Relaxed structures from a DFT study of interstitial C near the interface of SiO2 on 4H-SiC(11-20)

They can include metastable forms and reference structures, such as a clean host or a free molecule. Learned potentials proposed many of the starting structures, and made any amorphous part.

A periodic cell (C81H4O57Si106, charge +2), relaxed in r2SCAN:
248
Lattice="10.6618 0 0 0 10.0772 0 0.455 0.5969 26.1351" pbc="T T T"
C 8.101 2.12 0.514
Si 2.801 0.166 0.612
C 2.819 2.086 0.585
Si 6.34 7.631 0.65
C 6.417 9.526 0.605
Si 8.117 0.22 0.7
Si 4.569 5.196 0.705
C 4.55 7.085 0.659
C 10.049 7.23 0.735
Si 1.016 2.642 0.76
Si 6.328 2.732 0.755
C 0.93 4.539 0.765
C 6.334 4.603 0.803
Si 9.918 5.362 0.765
C 1.085 9.523 0.751
Si 1.173 7.679 0.877
Si 5.445 0.159 2.147
Si 9.017 2.738 2.119
Si 0.122 0.181 2.212
Si 3.695 2.677 2.173
C 3.681 4.56 2.231
C 7.267 7.116 2.215
Si 3.716 7.721 2.239
Si 9.043 7.78 2.219
C 3.672 9.625 2.192
C 9.011 9.666 2.222
C 5.459 2.046 2.251
C 0.115 2.064 2.257
C 9.023 4.628 2.255
Si 1.909 5.172 2.266
Si 7.246 5.232 2.289
C 1.98 7.041 2.365
Si 2.798 0.176 3.735
Si 8.123 0.204 3.743
C 2.791 2.068 3.738
C 8.13 2.096 3.714
Si 6.375 7.741 3.748
C 6.354 9.624 3.719
Si 1.01 2.688 3.779
Si 6.348 2.69 3.767
C 1.012 4.569 3.802
C 6.345 4.58 3.803
Si 4.575 5.208 3.763
Si 9.906 5.222 3.783
C 4.608 7.107 3.772
C 9.911 7.123 3.777
Si 1.031 7.729 3.807
C 1.024 9.618 3.76
Si 0.129 0.176 5.292
Si 5.461 0.175 5.269
C 0.124 2.066 5.323
C 5.461 2.068 5.313
Si 3.683 2.691 5.278
Si 9.013 2.701 5.274
C 3.683 4.581 5.31
C 9.012 4.587 5.318
Si 1.91 5.212 5.305
Si 7.238 5.217 5.314
C 1.919 7.107 5.342
C 7.249 7.112 5.306
Si 3.696 7.733 5.293
Si 9.018 7.743 5.297
C 3.686 9.621 5.291
C 9.01 9.633 5.296
Si 2.797 0.175 6.824
Si 8.124 0.181 6.824
C 2.794 2.069 6.837
C 8.125 2.074 6.836
Si 1.016 2.691 6.845
Si 6.347 2.693 6.84
C 1.013 4.579 6.842
Si 4.577 5.214 6.832
Si 9.902 5.219 6.831
C 4.581 7.108 6.842
C 9.91 7.114 6.849
Si 1.023 7.739 6.847
Si 6.355 7.737 6.827
C 6.349 9.623 6.831
C 6.348 4.582 6.859
C 1.018 9.626 6.85
Si 1.913 5.218 8.332
C 5.459 2.069 8.398
C 10.786 2.074 8.414
Si 3.682 2.689 8.364
Si 9.009 2.696 8.37
C 3.682 4.58 8.387
C 9.011 4.585 8.377
Si 7.236 5.217 8.373
C 1.915 7.112 8.397
C 7.245 7.111 8.38
Si 3.694 7.734 8.362
Si 9.017 7.74 8.366
C 3.683 9.62 8.382
C 9.012 9.626 8.382
Si 5.461 10.252 8.366
Si 10.786 10.258 8.376
C 2.791 2.064 9.921
C 8.124 2.07 9.931
Si 1.024 2.687 9.939
Si 6.34 2.686 9.932
C 1.014 4.579 9.875
C 6.342 4.575 9.927
Si 4.586 5.209 9.905
Si 9.894 5.225 9.881
C 4.588 7.101 9.905
C 9.918 7.116 9.922
Si 6.365 7.737 9.903
Si 1.019 7.756 9.906
C 1.013 9.637 9.94
C 6.346 9.625 9.925
Si 2.797 10.246 9.912
Si 8.122 10.254 9.907
Si 2.002 5.304 11.24
Si 3.67 2.674 11.443
C 8.978 4.577 11.413
Si 7.204 5.215 11.446
C 7.273 7.109 11.45
Si 3.732 7.728 11.432
Si 9.036 7.757 11.439
C 5.445 2.073 11.5
Si 8.989 2.683 11.468
C 3.683 4.567 11.49
C 1.937 7.141 11.46
C 3.686 9.607 11.465
C 9.006 9.633 11.465
Si 10.785 10.234 11.482
Si 5.454 10.255 11.461
C 10.785 2.089 11.551
C 0.875 4.834 12.671
Si 9.715 5.313 12.913
C 4.65 7.044 12.921
C 2.789 2.005 12.969
C 8.085 2.047 13.007
C 6.377 4.571 13.043
Si 4.6 5.178 13.048
C 9.934 7.14 13.016
Si 6.39 7.74 12.969
C 6.309 9.627 13.004
Si 2.803 10.189 13.014
Si 8.083 10.225 13
Si 6.329 2.684 13.056
Si 1.085 7.713 13.053
C 1.01 9.602 13.053
Si 1.033 2.421 13.16
C 1.351 4.274 13.706
Si 3.887 7.679 14.435
Si 3.607 2.587 14.519
Si 8.96 2.717 14.458
C 9.081 4.608 14.486
Si 7.296 5.294 14.529
C 7.254 7.147 14.525
C 3.735 9.512 14.516
C 8.969 9.547 14.495
C 5.384 2.024 14.608
C 2.104 7.175 14.61
Si 8.998 7.701 14.568
Si 10.683 10.149 14.576
Si 5.47 10.206 14.608
C 10.68 1.969 14.68
C 3.829 4.502 14.71
Si 2.192 5.367 15.055
H 8.477 9.928 15.399
H 2.861 2.101 15.694
O 4.773 7.248 15.77
O 3.058 9.507 15.826
O 5.533 2.639 15.934
O 6.54 4.959 15.928
O 9.708 6.923 15.869
O 0.551 9.421 15.923
O 6.216 9.453 15.861
O 8.409 2.342 15.963
O 0.295 2.425 16.035
Si 10.016 5.322 15.991
Si 6.31 7.81 16.027
Si 1.814 8.413 16.038
Si 5.107 4.232 16.097
O 0.99 5.111 16.104
Si 9.611 2.788 16.993
O 9.518 4.411 17.234
O 1.709 7.579 17.39
O 4.411 4.602 17.479
O 6.977 7.457 17.451
O 9.601 2.035 18.369
Si 1.767 7.772 19.009
Si 7.2 8.091 18.96
O 8.642 8.84 18.981
Si 4.584 4.259 19.06
O 3.343 8.029 19.237
O 5.89 9.024 19.153
O 3.969 2.813 19.309
O 6.158 4.259 19.381
O 0.656 8.895 19.364
O 3.77 10.425 19.62
O 3.798 5.336 19.933
O 1.433 6.442 19.866
Si 4.447 9.011 19.883
Si 9.309 2.076 19.97
Si 9.861 9.175 20.027
O 7.763 2.391 20.247
O 7.227 7.039 20.171
Si 3.304 1.714 20.266
O 1.708 1.932 20.256
O 9.721 0.628 20.489
O 10.19 3.191 20.724
Si 6.885 3.658 20.707
Si 2.499 5.676 20.836
Si 1.009 2.94 21.314
O 1.796 4.348 21.395
O 7.758 4.828 21.369
O 9.741 8.353 21.396
O 4.63 8.627 21.434
Si 7.197 6.316 21.626
O 3.708 1.753 21.823
O 5.77 3.247 21.772
O 3.035 6.596 22.057
O 5.674 6.33 22.184
Si 4.435 7.348 22.41
Si 4.991 2.183 22.689
O 1.008 2.273 22.796
O 8.128 6.976 22.766
Si 9.002 8.332 22.831
O 5.912 0.907 22.974
O 8.007 9.566 23.121
Si 7.204 0.65 23.912
O 8.081 2.02 23.917
O 4.439 7.888 23.925
O 10.042 3.772 24.04
O 10.152 8.272 23.97
O 4.532 2.871 24.061
Si 0.855 3.122 24.163
O 2.222 4.011 24.335
O 7.586 4.558 24.427
Si 8.643 3.302 24.731
Si 3.634 3.665 25.121
Si 3.967 8.357 25.381
Si 10.308 8.985 25.401
O 6.479 10.467 25.371
O 4.314 5.096 25.524
Si 7.766 5.798 25.488
O 7.447 7.424 25.459
O 0.974 9.96 25.526
O 3.876 9.996 25.48
O 9.152 10.117 25.519
O 0.752 2.45 25.639
H 6.01 2.878 25.735
O 9.375 5.657 25.667
O 2.478 7.747 25.701
H 1.91 5.529 26.026

A periodic cell (C81H4O57Si106, charge +2), relaxed in r2SCAN:
248
Lattice="10.6618 0 0 0 10.0772 0 0.455 0.5969 26.1351" pbc="T T T"
C 8.098 2.124 0.509
Si 2.805 0.173 0.598
C 2.82 2.089 0.57
Si 6.337 7.631 0.645
C 6.414 9.529 0.596
Si 8.117 0.226 0.697
Si 1.014 2.64 0.741
Si 6.324 2.734 0.747
Si 4.565 5.198 0.7
C 4.546 7.087 0.651
C 10.043 7.228 0.736
C 1.078 9.526 0.734
C 0.927 4.538 0.763
C 6.33 4.606 0.799
Si 9.912 5.357 0.766
Si 1.165 7.666 0.88
Si 5.447 0.162 2.143
Si 9.013 2.736 2.115
Si 0.119 0.179 2.218
C 5.459 2.049 2.245
C 0.118 2.062 2.246
Si 3.691 2.678 2.166
C 3.681 4.563 2.229
C 7.266 7.116 2.211
Si 3.719 7.721 2.235
Si 9.04 7.778 2.224
C 3.67 9.624 2.181
C 9.01 9.666 2.217
C 9.024 4.627 2.256
Si 1.904 5.169 2.271
Si 7.241 5.231 2.288
C 1.981 7.043 2.366
Si 2.804 0.177 3.735
Si 8.127 0.205 3.746
C 2.794 2.068 3.73
C 8.133 2.096 3.709
C 6.354 9.624 3.711
Si 1.009 2.688 3.777
Si 6.346 2.692 3.766
C 1.015 4.569 3.809
C 6.349 4.58 3.803
Si 4.573 5.208 3.768
Si 9.905 5.22 3.792
C 4.609 7.107 3.767
C 9.913 7.122 3.775
Si 1.035 7.726 3.816
Si 6.378 7.74 3.75
C 1.027 9.617 3.752
Si 0.136 0.178 5.3
Si 5.467 0.176 5.273
C 0.13 2.066 5.317
C 5.466 2.067 5.307
Si 3.684 2.692 5.279
Si 9.015 2.703 5.277
C 3.69 4.581 5.311
C 9.02 4.588 5.326
Si 1.912 5.21 5.328
Si 7.24 5.217 5.323
C 1.924 7.105 5.343
C 7.253 7.112 5.303
Si 3.702 7.731 5.298
Si 9.025 7.742 5.306
C 3.691 9.62 5.283
C 9.014 9.632 5.289
Si 2.804 0.175 6.827
Si 8.131 0.182 6.829
C 2.799 2.069 6.827
C 8.13 2.074 6.83
Si 6.351 2.696 6.843
Si 4.579 5.213 6.846
C 4.588 7.108 6.839
C 9.916 7.113 6.85
Si 6.363 7.736 6.834
C 1.024 9.623 6.842
C 6.354 9.623 6.824
Si 1.02 2.695 6.852
C 1.026 4.582 6.869
C 6.357 4.584 6.862
Si 9.911 5.218 6.854
Si 1.033 7.735 6.862
C 5.464 2.071 8.388
C 10.793 2.073 8.401
Si 3.684 2.694 8.367
Si 9.018 2.7 8.374
C 3.695 4.581 8.39
C 9.027 4.586 8.396
Si 1.919 5.214 8.399
Si 7.249 5.216 8.391
C 1.923 7.11 8.399
C 7.255 7.111 8.38
Si 3.7 7.733 8.37
Si 9.029 7.739 8.379
C 3.689 9.62 8.371
C 9.019 9.626 8.372
Si 5.465 10.254 8.367
Si 10.797 10.258 8.38
C 2.793 2.066 9.902
C 8.126 2.074 9.92
Si 1.019 2.698 9.942
Si 6.349 2.696 9.928
C 1.035 4.585 9.949
C 6.366 4.584 9.939
Si 4.588 5.211 9.924
Si 9.923 5.216 9.924
C 4.595 7.104 9.903
C 9.929 7.111 9.924
Si 1.041 7.739 9.929
Si 6.368 7.737 9.908
C 1.019 9.629 9.925
C 6.352 9.625 9.914
Si 2.797 10.251 9.908
Si 8.127 10.257 9.902
Si 3.671 2.689 11.43
Si 3.711 7.722 11.427
Si 9.049 7.746 11.443
C 9.014 9.63 11.445
Si 5.444 10.258 11.445
C 5.447 2.074 11.477
C 10.779 2.089 11.512
Si 9.011 2.705 11.451
C 3.704 4.57 11.468
C 9.042 4.591 11.472
Si 1.936 5.217 11.48
Si 7.262 5.214 11.467
C 1.935 7.11 11.468
C 7.284 7.112 11.451
C 3.683 9.61 11.451
Si 10.791 10.267 11.463
C 2.744 2.045 12.918
C 4.654 7.045 12.912
Si 8.072 10.258 12.949
C 8.079 2.066 12.979
Si 6.325 2.701 13.025
C 6.388 4.582 13.034
Si 4.603 5.166 13.011
Si 9.958 5.226 12.99
C 9.964 7.116 13.02
Si 6.382 7.749 12.951
Si 1.092 7.752 13.018
C 1.009 9.623 12.998
C 6.311 9.636 12.985
Si 2.775 10.244 12.98
Si 1.028 2.731 13.06
C 1.089 4.633 13.068
Si 3.568 2.609 14.444
Si 8.971 2.689 14.447
Si 3.866 7.691 14.411
Si 8.973 7.803 14.424
C 8.982 9.625 14.438
C 9.041 4.588 14.514
Si 7.282 5.295 14.523
C 7.265 7.166 14.539
C 3.728 9.541 14.475
Si 10.715 10.221 14.487
C 10.727 2.028 14.575
C 5.361 2.052 14.573
C 3.737 4.509 14.599
Si 2.016 5.333 14.609
C 2.076 7.218 14.559
Si 5.463 10.235 14.578
H 8.484 9.978 15.347
H 2.879 2.1 15.645
O 4.756 7.284 15.753
O 0.558 9.455 15.839
O 3.074 9.533 15.797
O 6.208 9.49 15.837
O 8.446 2.233 15.949
O 5.514 2.711 15.861
O 0.999 5.025 15.861
O 6.437 5.026 15.891
O 0.333 2.38 15.996
Si 4.987 4.295 16.016
Si 10.055 5.049 15.993
Si 6.28 7.851 16.022
Si 1.825 8.45 15.985
C 9.636 6.968 16.169
Si 9.666 2.599 16.985
O 9.656 7.5 17.216
O 9.618 4.216 17.301
O 4.332 4.604 17.436
O 1.705 7.655 17.364
O 6.918 7.532 17.473
O 9.643 1.839 18.364
Si 4.533 4.256 19.004
Si 1.697 7.804 18.983
Si 7.11 8.178 18.98
O 8.513 8.988 19.073
O 5.784 9.087 19.154
O 4.054 2.755 19.261
O 3.274 8.001 19.286
O 0.57 8.918 19.346
O 6.101 4.348 19.358
O 3.595 10.402 19.649
O 1.346 6.464 19.824
Si 9.289 2.058 19.944
O 3.672 5.255 19.904
Si 4.352 9.028 19.899
O 7.741 2.443 20.116
Si 9.8 9.218 20.06
Si 3.28 1.754 20.242
O 1.705 2.075 20.211
O 7.158 7.106 20.175
O 9.695 0.656 20.599
Si 6.869 3.697 20.633
O 10.138 3.214 20.674
Si 2.412 5.707 20.803
Si 0.951 3.007 21.292
O 7.738 4.865 21.314
O 1.663 4.443 21.45
O 9.71 8.343 21.402
O 4.596 8.655 21.447
Si 7.15 6.337 21.602
O 5.806 3.241 21.738
O 3.699 1.802 21.798
O 2.99 6.629 22.008
O 5.624 6.325 22.159
Si 4.392 7.354 22.387
Si 4.994 2.21 22.654
O 0.976 2.298 22.761
O 8.073 6.98 22.766
Si 8.967 8.323 22.831
O 5.889 0.919 22.97
O 7.987 9.566 23.133
Si 7.182 0.659 23.899
O 8.072 2.021 23.917
O 4.407 7.865 23.916
O 4.544 2.904 24.032
O 10.034 3.783 24.041
O 10.122 8.257 23.974
Si 0.849 3.131 24.139
O 2.218 4.013 24.325
O 7.58 4.56 24.424
Si 8.636 3.305 24.722
Si 3.636 3.673 25.1
Si 3.958 8.351 25.37
Si 10.291 8.969 25.399
O 6.474 10.469 25.368
O 4.306 5.103 25.522
Si 7.76 5.801 25.481
O 7.446 7.428 25.456
O 0.968 9.955 25.532
O 3.865 9.991 25.468
O 9.162 10.124 25.521
O 0.754 2.448 25.616
H 6.006 2.88 25.727
O 9.369 5.661 25.668
O 2.466 7.749 25.701
H 1.908 5.532 26.027

A periodic cell (C81H4O57Si106, charge +1, net moment 1 μB), relaxed in r2SCAN:
248
Lattice="10.6618 0 0 0 10.0772 0 0.455 0.5969 26.1351" pbc="T T T"
C 8.096 2.116 0.517
Si 2.8 0.16 0.613
C 2.82 2.082 0.573
C 6.41 9.523 0.618
Si 8.111 0.216 0.712
Si 4.564 5.194 0.715
C 4.545 7.082 0.659
C 10.046 7.224 0.745
Si 6.336 7.627 0.658
Si 1.014 2.634 0.754
Si 6.322 2.727 0.761
C 0.925 4.531 0.769
C 6.328 4.599 0.809
Si 9.914 5.355 0.776
C 1.083 9.516 0.755
Si 1.172 7.671 0.885
Si 9.014 2.73 2.125
Si 0.119 0.172 2.218
Si 5.44 0.151 2.158
Si 3.691 2.669 2.174
C 3.677 4.552 2.235
C 7.263 7.108 2.218
Si 3.712 7.714 2.247
Si 9.039 7.772 2.23
C 3.667 9.618 2.192
C 9.008 9.659 2.226
C 5.454 2.038 2.251
C 0.113 2.056 2.25
C 9.019 4.62 2.261
Si 1.904 5.162 2.279
Si 7.241 5.224 2.299
C 1.977 7.032 2.37
Si 2.792 0.165 3.74
C 2.786 2.057 3.733
C 8.126 2.086 3.713
C 6.349 9.614 3.723
Si 8.119 0.194 3.75
Si 1.005 2.678 3.781
Si 6.343 2.68 3.772
C 1.008 4.559 3.811
C 6.341 4.57 3.807
Si 4.569 5.197 3.774
Si 9.902 5.211 3.795
C 4.603 7.097 3.776
C 9.907 7.112 3.781
Si 1.027 7.717 3.818
Si 6.37 7.73 3.758
C 1.02 9.607 3.761
Si 0.124 0.164 5.298
Si 5.455 0.162 5.276
C 0.119 2.054 5.316
C 5.454 2.055 5.309
Si 3.676 2.678 5.281
Si 9.008 2.689 5.279
C 3.679 4.569 5.314
C 9.009 4.575 5.324
Si 1.905 5.198 5.328
Si 7.233 5.203 5.325
C 1.912 7.094 5.349
C 7.243 7.1 5.308
Si 3.69 7.719 5.305
Si 9.013 7.73 5.306
C 3.679 9.608 5.291
C 9.004 9.62 5.295
Si 2.789 0.16 6.829
Si 8.117 0.166 6.828
C 2.786 2.054 6.829
C 8.116 2.059 6.828
Si 1.009 2.68 6.846
Si 6.339 2.679 6.842
Si 4.569 5.198 6.846
Si 9.9 5.202 6.848
C 4.572 7.093 6.85
C 9.902 7.099 6.848
Si 6.346 7.72 6.835
C 1.011 9.608 6.847
C 6.341 9.608 6.829
C 1.014 4.569 6.866
C 6.343 4.568 6.861
Si 1.016 7.721 6.863
C 5.448 2.052 8.387
C 10.779 2.058 8.394
Si 3.673 2.674 8.365
Si 9.002 2.681 8.368
C 3.68 4.563 8.39
C 9.01 4.568 8.384
Si 1.907 5.198 8.393
Si 7.234 5.197 8.385
C 1.906 7.094 8.408
C 7.232 7.093 8.381
Si 3.68 7.714 8.381
Si 9.008 7.721 8.37
C 3.673 9.602 8.38
C 9.002 9.609 8.375
Si 5.448 10.235 8.367
Si 10.78 10.241 8.377
C 2.78 2.045 9.904
C 8.106 2.052 9.913
Si 1.008 2.684 9.925
Si 6.332 2.672 9.925
C 1.023 4.574 9.94
C 6.346 4.559 9.93
Si 4.572 5.188 9.922
Si 9.905 5.196 9.905
C 4.559 7.081 9.927
C 9.906 7.092 9.908
Si 1.014 7.722 9.928
Si 6.335 7.713 9.905
C 1.003 9.61 9.931
C 6.33 9.602 9.917
Si 2.784 10.228 9.915
Si 8.105 10.237 9.901
Si 3.662 2.656 11.433
Si 8.988 2.677 11.442
C 9.024 4.56 11.442
C 7.245 7.08 11.431
Si 8.995 7.721 11.408
C 8.992 9.608 11.443
Si 10.758 10.271 11.441
C 5.438 2.047 11.482
C 10.758 2.073 11.477
C 3.688 4.548 11.47
Si 1.921 5.198 11.474
Si 7.245 5.184 11.452
C 1.896 7.105 11.518
Si 3.691 7.696 11.472
C 3.673 9.577 11.47
Si 5.44 10.231 11.456
C 2.732 1.989 12.918
Si 9.929 5.201 12.95
C 9.861 7.083 12.948
Si 0.867 7.826 12.915
C 8.085 2.029 12.987
Si 1.005 2.683 13.014
Si 6.335 2.659 13.031
C 6.387 4.546 13.02
C 1.066 4.568 13.019
Si 4.607 5.111 13.011
C 4.658 7.006 12.957
Si 6.401 7.714 12.96
C 6.312 9.597 12.991
C 0.961 9.673 13.015
Si 2.765 10.191 12.993
Si 8.09 10.209 12.985
Si 3.605 2.485 14.437
Si 8.952 2.748 14.432
C 10.691 2.104 14.537
C 9.035 4.616 14.473
Si 7.287 5.284 14.502
C 7.278 7.146 14.52
Si 4.043 7.641 14.541
Si 9.028 7.682 14.516
C 3.728 9.47 14.526
C 9.007 9.538 14.48
Si 10.654 10.322 14.53
C 5.397 1.973 14.568
C 3.777 4.35 14.584
Si 2.046 5.022 14.559
C 2.407 6.827 14.62
Si 5.488 10.182 14.588
C 1.434 7.697 14.738
H 8.49 9.9 15.377
H 2.903 1.994 15.637
O 0.997 5.039 15.799
O 9.751 6.916 15.825
O 0.338 2.53 15.922
O 5.511 2.603 15.889
O 6.441 4.948 15.854
Si 10.043 5.297 15.901
O 4.881 7.265 15.888
O 6.265 9.468 15.85
O 3.1 9.571 15.868
O 8.462 2.335 15.959
Si 5.018 4.186 16.008
Si 6.418 7.832 16.04
O 0.521 9.965 16.05
Si 1.658 8.855 16.173
Si 9.699 2.81 16.934
O 9.619 4.433 17.212
O 4.354 4.557 17.411
O 1.572 7.874 17.423
O 7.106 7.504 17.462
O 9.729 2.054 18.325
Si 4.546 4.301 18.993
Si 1.733 7.902 19.043
Si 7.242 8.147 18.965
O 8.665 8.93 19.022
O 5.894 9.038 19.125
O 3.327 8.077 19.235
O 4.001 2.844 19.325
O 6.111 4.377 19.359
O 0.684 9.044 19.505
O 3.78 10.463 19.624
O 3.726 5.381 19.836
O 1.388 6.536 19.841
Si 9.33 2.16 19.896
Si 4.456 9.043 19.866
O 7.774 2.504 20.072
Si 9.852 9.284 20.092
O 1.717 1.991 20.241
O 7.259 7.107 20.187
Si 3.311 1.755 20.266
O 9.669 0.736 20.535
Si 6.875 3.715 20.629
O 10.192 3.271 20.681
Si 2.468 5.741 20.778
Si 1 3.005 21.285
O 7.75 4.859 21.337
O 1.776 4.419 21.369
O 9.718 8.432 21.438
O 4.651 8.66 21.419
Si 7.199 6.344 21.616
O 5.812 3.223 21.716
O 3.705 1.789 21.827
O 3.035 6.643 22.001
O 5.669 6.352 22.159
Si 4.433 7.377 22.386
Si 5.005 2.215 22.669
O 0.998 2.328 22.762
O 8.129 6.976 22.773
Si 8.979 8.345 22.863
O 5.896 0.926 22.99
O 7.966 9.557 23.161
Si 7.182 0.663 23.933
O 8.077 2.021 23.925
O 4.421 7.892 23.911
O 4.556 2.934 24.029
O 10.034 3.78 24.046
O 10.136 8.268 23.991
Si 0.852 3.141 24.152
O 2.224 4.021 24.328
O 7.582 4.558 24.432
Si 8.639 3.303 24.741
Si 3.638 3.675 25.114
Si 3.961 8.35 25.378
Si 10.301 8.982 25.42
O 6.465 10.483 25.391
O 4.306 5.106 25.53
Si 7.76 5.795 25.498
O 7.44 7.42 25.463
O 0.967 9.955 25.53
O 3.868 9.989 25.476
O 9.146 10.115 25.53
O 0.757 2.45 25.62
H 6.005 2.884 25.735
O 9.369 5.655 25.676
O 2.472 7.742 25.702
H 1.907 5.528 26.035

A periodic cell (C81H4O57Si106, charge +1, net moment 1 μB), relaxed in r2SCAN:
248
Lattice="10.6618 0 0 0 10.0772 0 0.455 0.5969 26.1351" pbc="T T T"
C 8.097 2.116 0.516
Si 2.8 0.158 0.613
C 2.82 2.08 0.577
C 6.413 9.522 0.613
Si 8.113 0.215 0.708
Si 4.566 5.192 0.715
C 4.548 7.08 0.667
C 10.046 7.224 0.739
Si 6.337 7.627 0.659
Si 1.013 2.634 0.752
Si 6.324 2.727 0.76
C 0.925 4.531 0.763
C 6.33 4.598 0.808
Si 9.914 5.355 0.772
C 1.083 9.516 0.752
Si 1.171 7.671 0.881
Si 9.013 2.731 2.123
Si 0.119 0.173 2.214
Si 5.441 0.152 2.155
C 0.112 2.056 2.248
Si 3.69 2.669 2.175
C 3.677 4.552 2.235
C 7.264 7.109 2.219
Si 3.712 7.714 2.248
Si 9.04 7.772 2.227
C 3.668 9.618 2.193
C 9.008 9.659 2.225
C 5.454 2.039 2.251
C 9.019 4.621 2.258
Si 1.904 5.163 2.271
Si 7.241 5.225 2.297
C 1.976 7.033 2.368
Si 2.792 0.167 3.739
Si 8.119 0.195 3.749
C 2.785 2.059 3.734
C 8.124 2.087 3.712
C 6.348 9.616 3.722
Si 1.003 2.679 3.777
Si 6.342 2.682 3.772
C 1.007 4.561 3.801
C 6.34 4.572 3.806
Si 4.569 5.199 3.773
Si 9.901 5.213 3.791
C 4.603 7.099 3.777
C 9.906 7.114 3.781
Si 1.027 7.719 3.814
Si 6.37 7.732 3.758
C 1.019 9.608 3.758
Si 0.123 0.165 5.295
Si 5.454 0.166 5.276
C 0.116 2.055 5.31
C 5.453 2.058 5.31
Si 3.675 2.682 5.282
Si 9.005 2.691 5.277
C 3.677 4.572 5.314
C 9.006 4.577 5.32
Si 1.903 5.201 5.314
Si 7.231 5.207 5.324
C 1.912 7.096 5.345
C 7.243 7.103 5.31
Si 3.69 7.723 5.303
Si 9.013 7.732 5.308
C 3.679 9.611 5.29
C 9.004 9.622 5.296
Si 2.788 0.165 6.828
Si 8.116 0.169 6.83
C 2.783 2.06 6.831
C 8.112 2.062 6.828
Si 1.005 2.68 6.838
Si 6.336 2.684 6.844
C 1.007 4.569 6.842
Si 4.568 5.204 6.846
Si 9.895 5.206 6.842
C 4.573 7.099 6.847
Si 6.347 7.726 6.838
C 1.011 9.611 6.844
C 6.34 9.614 6.831
C 6.34 4.573 6.863
C 9.902 7.102 6.853
Si 1.017 7.724 6.86
C 5.443 2.061 8.391
C 10.772 2.054 8.383
Si 3.668 2.682 8.368
Si 8.995 2.682 8.368
C 3.676 4.572 8.393
C 9.001 4.571 8.38
Si 1.903 5.2 8.352
Si 7.226 5.207 8.387
C 1.908 7.094 8.402
C 7.236 7.101 8.386
Si 3.683 7.723 8.375
Si 9.011 7.725 8.38
C 3.673 9.611 8.379
C 9.002 9.612 8.379
Si 5.449 10.243 8.37
Si 10.779 10.238 8.376
C 2.774 2.059 9.912
C 8.094 2.056 9.914
Si 0.996 2.667 9.912
Si 6.321 2.684 9.93
C 1.008 4.563 9.875
C 6.334 4.574 9.937
Si 4.567 5.208 9.929
Si 9.893 5.205 9.894
C 4.575 7.1 9.917
C 9.909 7.097 9.925
Si 1.019 7.723 9.929
Si 6.353 7.729 9.916
C 1.008 9.602 9.925
C 6.331 9.617 9.922
Si 2.783 10.239 9.915
Si 8.109 10.238 9.91
Si 1.934 5.241 11.33
C 10.729 2.003 11.446
Si 3.651 2.687 11.445
Si 8.97 2.665 11.444
C 8.986 4.564 11.428
Si 3.7 7.726 11.446
C 5.425 2.078 11.491
C 3.674 4.576 11.5
Si 7.212 5.211 11.464
C 1.918 7.102 11.493
C 7.263 7.103 11.457
Si 9.036 7.728 11.458
C 3.668 9.614 11.466
C 8.989 9.604 11.459
Si 10.766 10.203 11.455
Si 5.437 10.26 11.458
C 0.911 4.449 12.711
C 2.72 2.062 12.947
Si 9.811 5.246 12.934
C 4.631 7.076 12.941
C 8.064 2.059 12.998
Si 0.95 2.564 12.984
Si 6.309 2.708 13.044
C 9.956 7.098 13.021
Si 6.38 7.755 12.972
C 0.998 9.615 13.033
C 6.306 9.645 12.995
Si 2.772 10.249 13.001
Si 8.082 10.231 12.992
C 6.369 4.594 13.057
Si 4.579 5.207 13.069
Si 1.084 7.728 13.078
C 1.415 4.668 13.9
Si 8.958 2.742 14.443
Si 3.882 7.76 14.449
Si 3.531 2.655 14.503
C 9.088 4.633 14.515
Si 7.308 5.324 14.54
C 7.256 7.181 14.525
C 3.739 9.595 14.498
C 8.991 9.561 14.476
Si 10.685 10.236 14.533
C 5.335 2.079 14.583
C 10.687 2.052 14.562
Si 9.015 7.71 14.55
Si 5.465 10.264 14.582
C 3.807 4.574 14.74
C 2.104 7.33 14.685
Si 2.198 5.549 15.205
H 8.493 9.933 15.38
H 2.838 2.153 15.7
O 4.774 7.332 15.785
O 6.224 9.521 15.838
O 3.1 9.659 15.83
O 0.322 2.558 15.93
O 5.55 2.683 15.9
O 6.532 5.012 15.941
O 9.691 6.961 15.886
O 0.57 9.594 15.927
O 8.442 2.328 15.958
Si 10.046 5.367 16.037
Si 6.32 7.877 16.012
Si 5.105 4.265 16.08
Si 1.837 8.598 16.052
O 1.018 5.289 16.309
Si 9.662 2.814 16.942
O 9.511 4.423 17.249
O 1.748 7.778 17.419
O 4.407 4.621 17.474
O 6.973 7.543 17.454
O 9.714 2.04 18.32
Si 4.584 4.271 19.043
Si 1.789 7.854 19.032
Si 7.206 8.158 18.957
O 8.659 8.892 18.992
O 5.902 9.1 19.187
O 4.095 2.771 19.283
O 3.379 8.011 19.308
O 6.146 4.37 19.398
O 0.69 8.976 19.433
O 3.695 10.415 19.666
O 1.415 6.504 19.849
Si 9.339 2.126 19.899
O 3.719 5.272 19.929
Si 4.459 9.042 19.918
Si 9.869 9.235 20.043
O 7.786 2.471 20.11
O 1.749 2.071 20.223
O 7.23 7.097 20.165
Si 3.328 1.758 20.257
O 9.708 0.69 20.493
O 10.187 3.239 20.693
Si 6.915 3.705 20.664
Si 2.461 5.724 20.829
Si 0.998 3.014 21.304
O 7.787 4.868 21.345
O 9.736 8.408 21.409
O 1.713 4.451 21.456
O 4.672 8.671 21.471
Si 7.202 6.346 21.603
O 3.727 1.82 21.815
O 5.851 3.236 21.759
O 3.043 6.646 22.029
O 5.676 6.337 22.158
Si 4.449 7.368 22.407
Si 5.021 2.218 22.678
O 1.002 2.301 22.767
O 8.123 6.997 22.758
Si 8.994 8.351 22.837
O 5.9 0.918 22.989
O 7.994 9.575 23.137
Si 7.193 0.659 23.924
O 8.076 2.025 23.924
O 4.448 7.869 23.936
O 4.559 2.919 24.044
O 10.04 3.773 24.042
O 10.143 8.273 23.977
Si 0.856 3.127 24.151
O 2.227 4.008 24.331
O 7.585 4.559 24.429
Si 8.642 3.304 24.738
Si 3.639 3.669 25.119
Si 3.967 8.347 25.388
Si 10.303 8.981 25.41
O 6.473 10.473 25.383
O 4.307 5.102 25.532
Si 7.761 5.796 25.496
O 7.442 7.42 25.464
O 0.97 9.952 25.526
O 3.873 9.987 25.479
O 9.149 10.115 25.526
O 0.756 2.444 25.623
H 6.008 2.879 25.736
O 9.37 5.653 25.672
O 2.475 7.741 25.703
H 1.904 5.526 26.026
